Relaxed structures from a DFT study of the reaction CHC* → C2* + H* on Ru(0001) precovered with 3.9 O per nm²

They can include metastable forms and reference structures, such as a clean host or a free molecule. Learned potentials proposed many of the starting structures, and made any amorphous part.

A slab (O4Ru64), relaxed in rev-vdW-DF2 with the first 32 atoms held:
68
Lattice="10.8425 0 0 -5.4212 9.3898 0 0 0 22.5" pbc="T T F"
Ru 0 1.565 6
Ru 2.711 1.565 6
Ru 5.421 1.565 6
Ru 8.132 1.565 6
Ru -1.355 3.912 6
Ru 1.355 3.912 6
Ru 4.066 3.912 6
Ru 6.777 3.912 6
Ru -2.711 6.26 6
Ru 0 6.26 6
Ru 2.711 6.26 6
Ru 5.421 6.26 6
Ru -4.066 8.607 6
Ru -1.355 8.607 6
Ru 1.355 8.607 6
Ru 4.066 8.607 6
Ru 1.355 0.783 8.138
Ru 4.066 0.783 8.138
Ru 6.777 0.783 8.138
Ru 9.487 0.783 8.138
Ru 0 3.13 8.138
Ru 2.711 3.13 8.138
Ru 5.421 3.13 8.138
Ru 8.132 3.13 8.138
Ru -1.355 5.477 8.138
Ru 1.355 5.477 8.138
Ru 4.066 5.477 8.138
Ru 6.777 5.477 8.138
Ru -2.711 7.825 8.138
Ru 0 7.825 8.138
Ru 2.711 7.825 8.138
Ru 5.421 7.825 8.138
Ru 5.43 6.258 10.234
Ru 5.413 1.549 10.279
Ru -0.002 1.552 10.268
Ru 2.727 1.558 10.251
Ru 8.14 1.563 10.272
Ru -1.366 3.913 10.269
Ru 1.373 3.918 10.292
Ru 4.053 3.924 10.291
Ru 6.787 3.921 10.276
Ru -2.713 6.243 10.305
Ru 2.717 6.24 10.293
Ru 0.011 6.265 10.252
Ru -4.085 8.611 10.301
Ru -1.335 8.614 10.262
Ru 1.336 8.607 10.28
Ru 4.085 8.605 10.273
Ru 6.8 0.799 12.329
Ru 9.501 0.752 12.332
Ru -0.043 3.103 12.306
Ru 5.45 3.085 12.31
Ru 8.11 3.149 12.332
Ru 2.69 7.872 12.309
Ru 1.258 0.763 12.388
Ru 4.118 0.785 12.44
Ru 2.708 3.22 12.393
Ru -1.42 5.406 12.387
Ru 1.438 5.425 12.394
Ru 3.995 5.436 12.4
Ru 6.862 5.434 12.393
Ru -2.733 7.815 12.376
Ru 0.024 7.864 12.438
Ru 5.424 7.913 12.391
O 5.428 6.259 13.525
O 2.631 1.633 13.556
O 0.03 6.148 13.556
O -1.421 8.566 13.65
